Relaxed structures from a DFT study of one H2 molecule in amorphous TiSi2O6

They can include metastable forms, forms that only their symmetry keeps from distorting, and reference structures, such as a clean host or a free molecule. Many lattices were held, and may come from another functional. Learned potentials proposed many of the starting structures, and made any amorphous part.

A cell of the film with one added H2 (2 H, 72 O, 24 Si and 12 Ti atoms), relaxed in r2SCAN+rVV10:
110
Lattice="11.4199 -0.3749 0.1033 -0.3568 11.3142 0.1828 0.1033 0.1897 11.7594" pbc="T T T"
O 1.375 9.564 0.258
O 3.032 7.48 0.447
O 0.34 4.215 0.469
O 7.395 3.63 0.607
O 9.405 9.761 0.749
O 4.327 0.833 0.817
O 10.2 7.288 0.778
Si 2.785 9.027 0.822
O 6.206 10.905 0.813
O 8.939 1.28 1.032
Si 3.498 2.183 1.016
O 4.412 3.365 1.664
O 5.142 5.982 1.704
O 7.806 6.735 1.808
O 2.256 1.843 2.003
Si 0.603 4.718 1.988
Ti 9.139 10.98 2.001
O 2.152 5.251 2.097
Ti 7.469 2.824 2.186
Ti 9.633 6.708 2.427
O 2.796 9.209 2.419
Si 6.255 11.092 2.439
O 10.87 5.372 2.542
O 6.536 1.349 2.632
Ti 3.775 4.704 2.75
O 10.86 -0.014 2.942
O 7.698 10.524 2.944
O 0.511 3.458 3.032
Ti 6.653 6.216 3.029
O 5.081 10.28 3.123
O 8.997 2.991 3.2
Si 1.808 2.552 3.404
O 6.809 4.177 3.367
O 10.165 8.03 3.556
Si 3.623 9.846 3.652
O 3.027 3.476 3.918
O 8.533 5.903 4.031
O 6.352 7.692 4.06
O 4.682 5.54 4.171
O 2.806 11.074 4.269
Ti 8.391 4.166 4.416
Ti 11.396 -0.047 4.636
O 1.41 1.505 4.597
H 10.731 4.132 4.784
O 3.969 8.708 4.764
Si 10.655 8.131 5.097
O -0.042 9.956 5.184
O 0.352 7.382 5.347
Si 5.43 8.191 5.304
H 10.497 4.376 5.46
Si 4.211 5.691 5.728
O 2.621 6.012 5.742
O 10.164 0.516 5.819
Ti 3.187 0.597 5.765
O 4.906 0.166 6.075
O 8.215 3.552 6.119
O 9.368 8.076 6.109
O 6.139 9.361 6.186
O 5.088 6.939 6.285
Si 1.461 6.892 6.433
O 3.077 2.241 6.596
O 4.599 4.4 6.592
O 2.056 10.773 7.104
O 2.112 8.137 7.211
Si 5.355 10.4 7.174
Si 9.984 0.401 7.43
Si 4.089 3.137 7.458
O 0.702 5.924 7.479
Si 8.689 3.26 7.628
O 8.964 1.638 7.83
O 5.352 2.211 7.887
Ti 9.017 8.348 7.862
Si 2.601 9.482 7.939
O 9.903 4.27 7.991
O 4.221 9.575 8.019
O 9.227 10.199 8.04
O 6.414 11.186 8.12
O 11.383 0.813 8.166
Si 10.809 5.529 8.511
O 10.088 6.985 8.484
O 7.411 7.768 8.51
O 7.489 3.438 8.681
O 3.418 3.706 8.83
Ti 6.533 1.389 8.935
O 1.975 9.483 9.427
Si 0.215 1.455 9.639
O 0.598 2.995 9.971
O 11.264 5.192 10.033
O 5.391 0.608 10.118
Si 7.311 7.322 10.092
O 1.305 0.41 10.189
Si 3.949 3.896 10.338
O 7.618 5.729 10.269
O 5.551 3.575 10.429
O 10.217 0.789 10.518
O 7.7 1.798 10.509
Ti 7.297 3.968 10.533
O 10.913 9.098 10.466
Si 0.979 10.105 10.523
O 3.83 5.423 10.85
O 5.873 7.573 10.805
O 8.468 8.252 10.752
Si 11.256 3.822 10.867
O 9.68 3.326 10.958
Si 9.142 1.782 11.192
O 3.124 2.904 11.318
Si 5.256 0.029 11.605
Si 9.797 8.653 11.566
Ti 4.604 6.729 11.813
O 4.088 9.961 11.794

A cell of the film with one added H2 (2 H, 72 O, 24 Si and 12 Ti atoms), relaxed in r2SCAN+rVV10:
110
Lattice="11.4199 -0.3749 0.1033 -0.3568 11.3142 0.1828 0.1033 0.1897 11.7594" pbc="T T T"
O 1.41 9.605 0.273
O 2.998 7.451 0.42
O 0.298 4.132 0.508
O 7.245 3.591 0.62
O 4.321 0.807 0.741
O 10.26 7.223 0.777
Si 2.788 8.996 0.837
O 9.46 9.69 0.788
O 6.233 10.895 0.763
O 9.108 1.13 0.971
Si 3.588 2.195 1.002
O 4.617 3.278 1.718
O 5.138 6.001 1.686
O 7.821 6.886 1.779
O 2.334 1.897 1.979
Si 0.608 4.654 2.009
Ti 9.191 10.921 2.031
O 2.187 5.154 2.057
Ti 6.727 2.972 2.191
Ti 9.661 6.657 2.42
O 2.783 9.134 2.443
Si 6.261 11.036 2.395
O 6.361 1.266 2.61
O 10.902 5.326 2.57
Ti 3.805 4.742 2.788
O 7.699 10.535 2.948
O 10.941 -0.091 2.963
Ti 6.66 6.347 2.966
O 5.112 10.125 3.011
O 8.401 2.973 3.11
O 0.542 3.413 3.072
Si 1.868 2.539 3.404
O 6.365 4.355 3.502
O 10.188 7.92 3.601
Si 3.659 9.808 3.627
O 3.102 3.462 3.909
O 8.458 5.788 3.877
O 6.372 7.719 4.107
O 4.362 5.794 4.168
O 2.912 11.097 4.203
Ti 8.033 4.12 4.378
Ti 0.091 0.244 4.529
O 1.51 1.459 4.572
O 3.987 8.737 4.809
Si 10.659 8.063 5.147
O 0.026 9.857 5.185
Si 5.44 8.21 5.348
O 0.293 7.285 5.487
Ti 3.259 0.629 5.707
H 0.085 3.792 5.654
O 10.27 0.451 5.785
Si 4.145 5.752 5.782
O 4.978 0.2 6.04
O 2.569 5.974 5.987
O 8.3 3.58 6.099
O 9.342 8.08 6.122
H 0.539 3.628 6.223
O 6.177 9.37 6.217
O 5.086 6.958 6.327
O 3.12 2.269 6.546
O 4.654 4.407 6.505
Si 1.423 6.911 6.597
O 2.104 10.832 7.05
O 2.095 8.222 7.233
Si 5.398 10.443 7.172
Si 10.086 0.405 7.398
Si 4.131 3.164 7.407
Si 8.764 3.27 7.606
O 0.736 6.021 7.744
O 9.111 1.671 7.763
O 5.38 2.233 7.848
O 6.816 -0.08 7.93
Ti 8.997 8.386 7.872
Si 2.623 9.564 7.934
O 0.084 1.168 8.021
O 9.901 4.337 8.037
O 4.245 9.636 8.011
O 9.276 10.223 8.038
O 10.049 7.041 8.538
O 7.398 7.794 8.536
Si 10.76 5.585 8.629
O 7.556 3.379 8.675
O 3.461 3.732 8.787
Ti 6.515 1.408 8.952
O 2.015 9.604 9.427
Si 0.226 1.477 9.604
O 0.542 3.031 9.957
O 5.362 0.547 10.075
Si 7.343 7.321 10.11
O 1.299 0.466 10.249
O 11.119 5.228 10.173
O 5.605 3.499 10.345
Si 4.027 3.914 10.286
O 7.607 5.711 10.273
O 10.185 0.771 10.362
O 7.679 1.74 10.531
Ti 7.355 3.934 10.524
O 10.967 9.09 10.486
Si 1.004 10.159 10.545
O 3.975 5.453 10.772
O 5.925 7.621 10.844
O 8.531 8.212 10.759
Si 11.179 3.807 10.914
O 9.607 3.282 10.986
Si 9.144 1.695 11.17
O 3.202 3.009 11.347
Si 9.858 8.608 11.581
Ti 4.623 6.772 11.792
O 4.128 9.899 11.834
Si 4.914 11.295 11.753

A cell of the film with one added H2 (2 H, 72 O, 24 Si and 12 Ti atoms), relaxed in r2SCAN+rVV10:
110
Lattice="11.4199 -0.3749 0.1033 -0.3568 11.3142 0.1828 0.1033 0.1897 11.7594" pbc="T T T"
O 1.384 9.549 0.23
O 0.332 4.198 0.503
O 3.035 7.471 0.451
O 7.38 3.63 0.584
O 4.319 0.796 0.846
O 10.196 7.289 0.782
Si 2.793 9.024 0.804
O 9.419 9.768 0.753
O 6.208 10.899 0.801
O 8.935 1.282 1.032
Si 3.488 2.151 1.026
O 4.395 3.345 1.662
O 5.13 5.971 1.714
O 7.795 6.71 1.797
O 2.231 1.836 2.003
Si 0.587 4.707 2.024
Ti 9.148 10.984 2.006
O 2.139 5.24 2.13
Ti 7.463 2.82 2.155
Ti 9.621 6.698 2.422
O 2.798 9.228 2.399
Si 6.26 11.087 2.427
O 6.544 1.344 2.62
O 10.858 5.37 2.561
Ti 3.763 4.682 2.762
O 7.702 10.519 2.934
O 10.862 -0.028 2.961
Ti 6.63 6.217 3.014
O 0.494 3.451 3.068
O 5.089 10.278 3.116
O 8.985 3.031 3.174
Si 1.792 2.541 3.412
O 6.764 4.159 3.352
O 10.13 8.018 3.559
Si 3.621 9.861 3.636
O 3.027 3.448 3.924
O 8.512 5.889 4.032
O 6.343 7.707 4.026
O 4.667 5.538 4.176
O 2.812 11.091 4.254
Ti 8.327 4.162 4.394
Ti 11.418 -0.09 4.649
O 1.412 1.49 4.608
O 3.962 8.717 4.744
Si 10.633 8.097 5.097
O -0.024 9.904 5.176
O 0.292 7.308 5.339
Si 5.429 8.214 5.274
Ti 3.191 0.646 5.742
Si 4.211 5.714 5.733
O 10.191 0.468 5.833
O 2.623 6.038 5.755
O 4.911 0.206 6.051
O 8.347 3.55 6.105
O 9.352 8.077 6.12
O 6.133 9.389 6.155
O 5.104 6.963 6.26
Si 1.44 6.905 6.424
O 3.083 2.284 6.584
O 4.608 4.436 6.614
O 2.038 8.228 7.109
Si 5.343 10.424 7.143
O 2.046 10.845 7.09
Si 10.008 0.385 7.445
Si 4.09 3.165 7.465
O 0.747 5.963 7.536
Si 8.751 3.253 7.631
O 8.992 1.625 7.833
O 5.35 2.23 7.888
Ti 9.021 8.341 7.876
Si 2.57 9.524 7.891
O 9.96 4.249 8.038
O 4.194 9.592 7.964
O 9.242 10.189 8.068
O 6.395 11.194 8.112
O 11.404 0.812 8.178
Si 10.837 5.532 8.543
H 4.092 7.001 8.527
O 10.085 6.973 8.498
O 7.408 7.774 8.52
O 7.519 3.44 8.652
O 3.414 3.715 8.842
Ti 6.528 1.397 8.93
H 3.55 6.611 8.858
O 1.956 9.49 9.383
Si 0.228 1.461 9.651
O 0.607 2.999 9.992
O 5.385 0.631 10.127
O 11.284 5.204 10.072
Si 7.316 7.316 10.1
O 1.314 0.409 10.196
O 7.647 5.727 10.257
O 5.565 3.582 10.398
Si 3.953 3.863 10.353
O 10.228 0.792 10.525
O 7.71 1.799 10.494
Ti 7.314 3.968 10.503
O 10.909 9.096 10.462
Si 0.978 10.102 10.503
O 5.874 7.536 10.813
O 8.462 8.256 10.766
Si 11.262 3.824 10.892
O 3.805 5.361 10.937
O 9.683 3.329 10.964
Si 9.147 1.783 11.19
O 3.145 2.834 11.305
Si 5.253 0.024 11.603
Si 9.799 8.656 11.57
Ti 4.596 6.706 11.823
O 4.095 9.949 11.767

A cell of the film with one added H2 (2 H, 72 O, 24 Si and 12 Ti atoms), relaxed in r2SCAN+rVV10:
110
Lattice="11.4199 -0.3749 0.1033 -0.3568 11.3142 0.1828 0.1033 0.1897 11.7594" pbc="T T T"
O 1.384 9.576 0.273
O 3.003 7.447 0.433
O 0.293 4.125 0.52
O 7.257 3.61 0.613
O 6.213 10.871 0.738
O 4.308 0.799 0.753
O 10.248 7.213 0.766
Si 2.776 8.994 0.834
O 9.476 9.688 0.779
O 9.111 1.123 0.965
Si 3.587 2.196 1.009
O 4.622 3.278 1.717
O 5.146 5.997 1.682
O 7.815 6.893 1.782
O 2.331 1.913 1.989
Si 0.609 4.659 2.018
Ti 9.199 10.916 2.022
O 2.19 5.154 2.057
Ti 6.74 2.982 2.18
Ti 9.656 6.659 2.417
O 2.782 9.153 2.438
Si 6.261 11.031 2.367
O 6.38 1.27 2.555
O 10.905 5.337 2.569
Ti 3.811 4.743 2.783
O 7.697 10.519 2.916
O 10.94 -0.085 2.966
Ti 6.66 6.349 2.974
O 5.11 10.146 3.015
O 8.414 2.982 3.098
O 0.546 3.432 3.099
Si 1.872 2.553 3.418
O 6.373 4.351 3.505
O 10.183 7.927 3.594
Si 3.657 9.821 3.627
O 3.112 3.471 3.916
O 8.457 5.793 3.876
O 6.374 7.727 4.109
O 4.379 5.798 4.157
O 2.903 11.102 4.214
Ti 8.042 4.119 4.374
Ti 0.104 0.242 4.526
O 1.508 1.476 4.587
O 3.987 8.744 4.802
H 7.867 0.871 5.1
Si 10.661 8.064 5.138
H 7.15 1.02 5.24
O 0.039 9.852 5.173
Si 5.437 8.215 5.347
O 0.288 7.279 5.475
Ti 3.247 0.624 5.725
O 10.284 0.436 5.787
Si 4.146 5.753 5.77
O 2.567 5.974 5.955
O 4.96 0.186 6.066
O 8.316 3.606 6.101
O 9.35 8.086 6.12
O 6.171 9.369 6.226
O 5.079 6.962 6.323
O 4.651 4.411 6.498
O 3.127 2.265 6.554
Si 1.423 6.905 6.579
O 2.092 10.826 7.067
O 2.091 8.216 7.219
Si 5.39 10.429 7.191
Si 10.088 0.393 7.4
Si 4.141 3.166 7.405
Si 8.775 3.259 7.601
O 9.099 1.654 7.747
O 0.748 6.006 7.726
O 5.403 2.245 7.832
Ti 9.008 8.372 7.874
Si 2.615 9.55 7.938
O 0.081 1.171 8.021
O 9.947 4.291 8.027
O 4.237 9.617 8.022
O 9.282 10.211 8.041
O 6.445 11.218 8.141
O 10.046 7.005 8.527
O 7.4 7.794 8.527
Si 10.778 5.56 8.62
O 7.578 3.384 8.677
O 3.473 3.728 8.788
Ti 6.512 1.41 8.957
O 2.007 9.574 9.43
Si 0.227 1.465 9.607
O 0.554 3.013 9.977
O 5.335 0.575 10.074
Si 7.335 7.325 10.102
O 1.294 0.444 10.245
O 11.14 5.211 10.166
O 5.615 3.498 10.34
Si 4.036 3.91 10.288
O 7.604 5.716 10.267
O 10.182 0.763 10.355
O 7.678 1.736 10.531
Ti 7.363 3.94 10.518
O 10.956 9.072 10.469
Si 0.993 10.136 10.541
O 3.979 5.449 10.776
O 5.917 7.625 10.834
O 8.52 8.217 10.753
Si 11.188 3.796 10.92
O 9.612 3.276 10.982
Si 9.144 1.69 11.164
O 3.21 3.004 11.348
Si 9.852 8.601 11.572
Si 4.89 11.298 11.743
Ti 4.626 6.77 11.792
O 4.094 9.907 11.806

A cell of the film with one added H2 (2 H, 72 O, 24 Si and 12 Ti atoms), relaxed in r2SCAN+rVV10:
110
Lattice="11.4199 -0.3749 0.1033 -0.3568 11.3142 0.1828 0.1033 0.1897 11.7594" pbc="T T T"
O 1.372 9.53 0.178
O 0.319 4.147 0.474
O 3.076 7.506 0.478
O 7.408 3.661 0.559
Si 2.82 9.077 0.718
O 9.463 9.781 0.716
O 6.182 10.856 0.747
O 4.311 0.783 0.781
O 10.183 7.285 0.776
O 8.948 1.3 0.988
Si 3.482 2.136 0.984
O 4.397 3.316 1.632
O 5.124 5.926 1.676
O 7.783 6.689 1.783
O 2.227 1.809 1.964
Si 0.563 4.657 1.995
Ti 9.189 11.008 1.954
Ti 7.485 2.824 2.114
O 2.122 5.182 2.087
O 2.895 9.419 2.277
Ti 9.604 6.668 2.407
Si 6.289 11.086 2.364
O 6.554 1.347 2.522
O 10.822 5.313 2.521
Ti 3.75 4.642 2.728
O 10.882 -0.02 2.936
H 1.156 7.92 2.889
O 7.74 10.532 2.86
O 0.484 3.406 3.044
Ti 6.609 6.188 2.991
H 1.484 7.272 3.035
O 8.989 3.017 3.162
O 5.176 10.298 3.16
O 6.757 4.138 3.326
Si 1.787 2.498 3.381
O 10.103 7.984 3.558
Si 3.671 9.925 3.588
O 3.021 3.407 3.894
O 8.495 5.87 4.02
O 6.307 7.671 4.008
O 4.641 5.517 4.135
O 2.865 11.153 4.212
Ti 8.315 4.144 4.377
Ti 11.387 -0.093 4.639
O 1.397 1.461 4.59
O 3.929 8.728 4.665
Si 10.59 8.091 5.099
Si 5.377 8.202 5.235
O -0.055 9.896 5.152
O 0.226 7.304 5.404
Ti 3.189 0.623 5.73
Si 4.158 5.696 5.683
O 2.561 5.994 5.674
O 10.14 0.469 5.807
O 4.902 0.187 6.056
O 8.346 3.539 6.09
O 9.298 8.1 6.106
O 6.096 9.359 6.126
O 5.008 6.965 6.226
Si 1.424 6.869 6.414
O 3.078 2.252 6.58
O 4.571 4.428 6.569
O 2.036 10.78 7.035
O 2.105 8.149 7.104
Si 5.339 10.397 7.133
Si 9.974 0.385 7.42
Si 4.093 3.15 7.433
O 0.761 5.923 7.539
Si 8.744 3.257 7.617
O 8.944 1.617 7.828
O 5.383 2.244 7.831
Ti 9.014 8.341 7.87
Si 2.576 9.482 7.862
O 9.965 4.234 8.023
O 4.195 9.579 7.972
O 11.378 0.831 8.126
O 9.233 10.19 8.061
O 6.408 11.168 8.08
Si 10.839 5.521 8.528
O 10.086 6.96 8.459
O 7.403 7.786 8.513
O 7.512 3.459 8.632
O 3.421 3.698 8.809
Ti 6.569 1.403 8.86
O 1.925 9.457 9.337
Si 0.215 1.457 9.602
O 0.606 2.99 9.949
O 1.288 0.386 10.136
O 5.407 0.689 10.066
O 11.282 5.205 10.061
Si 7.31 7.32 10.089
O 7.67 5.739 10.233
Si 3.933 3.897 10.321
O 5.551 3.662 10.401
O 10.892 9.061 10.421
O 10.213 0.793 10.477
O 7.697 1.817 10.47
Ti 7.307 3.987 10.483
Si 0.955 10.079 10.454
O 5.86 7.517 10.792
O 8.439 8.267 10.772
O 9.681 3.33 10.91
Si 11.262 3.811 10.857
O 3.736 5.41 10.853
Si 9.142 1.793 11.145
O 3.138 2.858 11.277
Si 5.252 0.036 11.519
Si 9.795 8.647 11.553
O 4.067 9.98 11.583
Ti 4.582 6.69 11.798

A cell of the film with one added H2 (2 H, 72 O, 24 Si and 12 Ti atoms), relaxed in r2SCAN+rVV10:
110
Lattice="11.4199 -0.3749 0.1033 -0.3568 11.3142 0.1828 0.1033 0.1897 11.7594" pbc="T T T"
O 1.381 9.51 0.263
O 0.302 4.159 0.523
O 7.393 3.651 0.614
O 3.176 7.53 0.577
O 10.13 7.311 0.813
Si 2.814 9.073 0.849
O 9.417 9.799 0.758
O 6.198 10.922 0.812
O 4.325 0.851 0.863
Si 3.484 2.196 1.046
O 8.93 1.297 1.052
O 4.4 3.374 1.693
O 5.165 5.942 1.741
O 7.779 6.726 1.85
O 2.23 1.868 2.025
Si 0.58 4.709 2.028
Ti 9.155 11.004 2.023
O 2.137 5.236 2.122
Ti 7.476 2.828 2.178
O 2.785 9.316 2.436
Si 6.266 11.101 2.438
Ti 9.608 6.705 2.462
O 6.55 1.356 2.639
O 10.861 5.387 2.554
Ti 3.758 4.702 2.785
O 7.708 10.528 2.941
O 10.864 0.001 2.979
O 0.493 3.472 3.099
Ti 6.625 6.214 3.067
O 5.108 10.284 3.139
O 8.998 3.031 3.199
Si 1.791 2.561 3.441
O 6.776 4.157 3.387
O 10.144 8.031 3.582
Si 3.637 9.903 3.673
O 3.025 3.47 3.953
O 8.526 5.887 4.072
O 6.335 7.704 4.085
O 4.676 5.553 4.197
O 2.855 11.153 4.286
Ti 8.335 4.155 4.424
O 1.406 1.507 4.634
Ti 11.404 -0.056 4.674
O 3.957 8.749 4.776
Si 10.652 8.125 5.117
O -0.018 9.94 5.189
Si 5.413 8.219 5.321
O 0.325 7.353 5.367
Ti 3.195 0.636 5.797
Si 4.203 5.713 5.751
O 2.611 6.015 5.75
O 10.169 0.485 5.861
O 4.91 0.199 6.12
O 8.306 3.512 6.123
O 9.371 8.092 6.136
O 6.129 9.385 6.203
O 5.06 6.973 6.305
Si 1.452 6.891 6.446
O 3.078 2.274 6.633
O 4.606 4.432 6.622
O 2.051 10.794 7.111
O 2.1 8.16 7.189
Si 5.348 10.414 7.202
Si 9.993 0.381 7.472
Si 4.093 3.17 7.491
O 0.73 5.934 7.524
Si 8.729 3.243 7.648
O 8.972 1.617 7.873
O 5.363 2.247 7.907
Ti 9.031 8.337 7.891
Si 2.587 9.494 7.936
O 9.941 4.245 8.015
O 4.208 9.583 8.032
O 9.234 10.184 8.09
O 11.394 0.796 8.203
O 6.406 11.186 8.16
Si 10.825 5.513 8.537
O 10.092 6.964 8.509
O 7.416 7.759 8.514
O 7.514 3.446 8.685
Ti 6.541 1.41 8.944
O 3.421 3.74 8.86
O 1.954 9.476 9.42
Si 0.215 1.437 9.678
O 0.602 2.971 10.017
O 5.373 0.687 10.139
O 11.263 5.159 10.058
Si 7.328 7.324 10.098
O 1.297 0.388 10.238
O 7.685 5.743 10.281
O 5.558 3.681 10.444
Si 3.941 3.936 10.37
O 10.204 0.782 10.539
O 7.686 1.811 10.529
Ti 7.319 3.991 10.535
O 10.907 9.08 10.488
Si 0.976 10.079 10.54
O 5.887 7.541 10.81
O 8.448 8.297 10.757
Si 11.252 3.799 10.903
O 3.76 5.451 10.905
O 9.669 3.319 10.965
Si 9.131 1.781 11.206
O 3.143 2.907 11.335
Si 5.247 0.078 11.614
H 1.418 6.849 11.62
Si 9.774 8.678 11.585
H 0.706 7.051 11.678
O 4.063 10.023 11.763
Ti 4.648 6.706 11.854

A cell of the film (72 O, 24 Si and 12 Ti atoms), relaxed in r2SCAN+rVV10:
108
Lattice="11.4199 -0.3749 0.1033 -0.3568 11.3142 0.1828 0.1033 0.1897 11.7594" pbc="T T T"
O 1.388 9.581 0.274
O 3.005 7.452 0.438
O 0.295 4.14 0.515
O 7.255 3.597 0.62
O 4.316 0.81 0.756
O 10.249 7.214 0.766
Si 2.776 8.998 0.841
O 9.476 9.688 0.781
O 6.219 10.884 0.753
O 9.103 1.121 0.97
Si 3.589 2.201 1.017
O 4.625 3.28 1.729
O 5.147 5.998 1.686
O 7.816 6.891 1.786
O 2.334 1.914 1.996
Si 0.612 4.667 2.016
Ti 9.194 10.914 2.028
O 2.194 5.159 2.058
Ti 6.746 2.974 2.191
Ti 9.658 6.666 2.419
O 2.773 9.153 2.445
Si 6.261 11.031 2.384
O 6.384 1.266 2.596
O 10.912 5.347 2.573
Ti 3.812 4.746 2.788
O 7.697 10.516 2.93
O 10.936 -0.077 2.967
Ti 6.662 6.348 2.979
O 5.104 10.142 3.015
O 8.423 2.977 3.102
O 0.545 3.438 3.094
Si 1.869 2.558 3.421
O 6.387 4.351 3.507
O 10.18 7.942 3.591
Si 3.651 9.822 3.631
O 3.107 3.478 3.921
O 8.466 5.797 3.883
O 6.374 7.73 4.108
O 4.395 5.794 4.162
O 2.899 11.105 4.216
Ti 8.056 4.12 4.374
Ti 0.086 0.258 4.533
O 1.501 1.482 4.591
O 3.985 8.745 4.806
Si 10.656 8.076 5.137
O 0.023 9.87 5.181
Si 5.438 8.219 5.347
O 0.292 7.297 5.467
Ti 3.25 0.631 5.724
O 10.26 0.45 5.79
Si 4.15 5.759 5.774
O 2.57 5.989 5.944
O 4.968 0.2 6.055
O 8.295 3.565 6.095
O 9.344 8.083 6.117
O 6.174 9.378 6.218
O 5.084 6.967 6.325
O 4.644 4.419 6.512
O 3.124 2.27 6.559
Si 1.423 6.914 6.572
O 2.097 10.831 7.068
O 2.089 8.219 7.225
Si 5.391 10.441 7.18
Si 10.074 0.392 7.403
Si 4.134 3.17 7.415
Si 8.764 3.253 7.601
O 0.743 6.003 7.707
O 9.082 1.648 7.767
O 5.394 2.248 7.846
O 6.804 -0.087 7.946
Ti 9.002 8.368 7.872
Si 2.62 9.554 7.937
O 0.069 1.17 8.021
O 9.941 4.289 8.003
O 4.241 9.625 8.013
O 9.277 10.206 8.041
O 10.042 7 8.519
O 7.397 7.786 8.529
Si 10.774 5.553 8.604
O 7.572 3.395 8.68
O 3.465 3.731 8.798
Ti 6.513 1.41 8.957
O 2.016 9.578 9.432
Si 0.222 1.463 9.607
O 0.552 3.01 9.979
O 5.345 0.567 10.078
O 11.137 5.203 10.149
Si 7.336 7.326 10.106
O 1.294 0.444 10.241
O 5.61 3.502 10.348
Si 4.032 3.916 10.295
O 7.602 5.717 10.28
O 10.18 0.76 10.362
O 7.678 1.741 10.531
Ti 7.359 3.94 10.525
O 10.961 9.071 10.469
Si 0.997 10.137 10.541
O 8.524 8.22 10.749
O 3.979 5.456 10.779
O 5.919 7.63 10.84
Si 11.188 3.796 10.918
O 9.613 3.276 10.987
Si 9.143 1.69 11.169
O 3.207 3.014 11.36
Si 9.854 8.603 11.573
Ti 4.628 6.775 11.797
O 4.1 9.913 11.823
Si 4.898 11.303 11.753

A cell of the film (72 O, 24 Si and 12 Ti atoms), relaxed in r2SCAN+rVV10:
108
Lattice="11.795 0.0352 -0.0403 0.0325 11.7829 0.3446 -0.0397 0.3433 11.582" pbc="T T T"
O 5.929 0.811 0.174
Si 5.577 5.558 0.362
Si 4.371 0.479 0.527
O 3.568 1.862 0.464
Si 7.377 0.376 0.78
O 10.922 1.567 0.821
Si 9.54 2.373 0.841
Si 0.121 0.234 0.944
O 1.7 4.171 1.06
O 4.594 4.494 1.052
O 3.001 7.269 1.143
O 0.424 7.85 1.083
O 8.264 1.582 1.465
Ti 3.293 3.314 1.5
O 9.631 3.854 1.452
O 6.116 6.573 1.518
O 1.395 0.54 1.909
O 11.074 10.852 1.916
O 10.829 6.06 2.256
O 7.061 11.108 2.31
O 4.464 11.638 2.406
Si 11.734 7.368 2.513
Si 9.688 4.986 2.615
O 8.275 5.727 2.737
O 2.69 9.571 2.744
Ti 2.858 7.819 2.886
Si 6.768 6.247 2.969
O 3.412 2.715 3.147
O 10.882 8.551 3.209
Si 5.78 11.267 3.322
O 1.291 7.057 3.411
Si 11.078 10.151 3.388
Ti 2.19 11.195 3.483
O 5.862 5.124 3.701
O 6.821 7.568 3.922
O 6.003 0.699 4.012
O 10.059 4.248 4.004
O 4.233 7.561 4.029
O 5.545 9.889 4.089
O 0.65 10.531 4.201
O 9.834 10.662 4.256
O 3.08 0.254 4.4
O 7.123 3.042 4.553
Si 5.54 8.346 4.557
O 8.499 0.841 4.923
Ti 3.343 2.031 4.905
Si 7.034 1.489 5.006
Si 5.964 4.121 4.964
O 1.665 2.573 5.271
O 4.63 3.335 5.378
Si 10.37 4.815 5.476
O 11.249 6.216 5.459
Si 9.351 11.293 5.644
O 9.079 5.483 6.227
O 5.55 8.311 6.172
O 6.42 4.981 6.276
O 11.075 3.681 6.363
O 8.389 10.2 6.356
O 6.481 1.432 6.511
O 10.583 11.687 6.608
O 3.702 1.298 6.783
Ti 0.875 2.902 6.831
Ti 10.354 7.082 6.799
O 4.319 10.45 7.141
O 8.455 7.683 7.227
O 11.026 8.706 7.268
Ti 7.514 5.848 7.38
Si 5.208 9.163 7.517
Si 11.043 0.341 7.742
O 0.447 1.37 7.703
O 2.012 3.959 7.744
Si 8.153 9.264 7.655
Ti 5.506 1.928 7.978
Si 3.802 11.722 8.008
O 6.654 9.523 8.166
O 10.862 6.179 8.262
O 9.78 1.001 8.531
O 3.736 5.825 8.476
O 6.305 6.583 8.53
O 4.493 3.318 8.62
O 4.383 8.317 8.621
O 4.969 0.377 8.707
Si 3.234 4.311 8.741
O 8.17 4.718 8.672
Si 10.802 9.35 8.769
O 9.189 9.655 8.839
O 11.563 10.781 8.889
O 2.5 11.362 8.892
O 7.054 2.095 9.058
Si 4.818 6.835 9.114
Ti 8.53 1.482 9.713
O 11.249 8.306 9.9
Ti 11.086 6.447 10.016
O 2.612 4.282 10.249
Ti 8.341 4.808 10.429
O 11.724 4.729 10.503
Ti 2.091 11.037 10.625
O 9.419 6.207 10.705
O 4.843 6.718 10.73
O 9.069 3.009 10.827
O 1.988 9.247 10.84
O 1.374 6.604 10.853
Si 1.418 4.933 11.11
O 6.818 5.086 11.313
O 0.692 11.946 11.411
O 8.272 12.076 11.415
O 3.577 11.532 11.532
Si 1.709 7.956 11.75
